Relaxed crystal structures

Ba3As4O12 (Im-3m), relaxed in r2SCAN:
{"group": "Im-3m", "cell": {"a": 7.807}, "sites": [["Ba", "6b", 0, 0.5, 0.5], ["As", "8c", 0.25, 0.25, 0.25], ["O", "24h", 0, 0.2536, 0.2536]]}

Ca3Bi4O12 (Im-3m), relaxed in r2SCAN:
{"group": "Im-3m", "cell": {"a": 8.393}, "sites": [["Ca", "6b", 0, 0.5, 0.5], ["Bi", "8c", 0.25, 0.25, 0.25], ["O", "24h", 0, 0.2663, 0.2663]]}

Sr3Sb4O12 (Im-3m), relaxed in r2SCAN:
{"group": "Im-3m", "cell": {"a": 8.117}, "sites": [["Sr", "6b", 0, 0.5, 0.5], ["Sb", "8c", 0.25, 0.25, 0.25], ["O", "24h", 0, 0.2599, 0.2599]]}

Sr3As4O12 (Im-3m), relaxed in r2SCAN:
{"group": "Im-3m", "cell": {"a": 7.626}, "sites": [["Sr", "6b", 0, 0.5, 0.5], ["As", "8c", 0.25, 0.25, 0.25], ["O", "24h", 0, 0.2565, 0.2565]]}

Sr3Ge4O12 (Im-3m), relaxed in r2SCAN:
{"group": "Im-3m", "cell": {"a": 7.564}, "sites": [["Sr", "6b", 0, 0.5, 0.5], ["Ge", "8c", 0.25, 0.25, 0.25], ["O", "24h", 0, 0.2551, 0.2551]]}
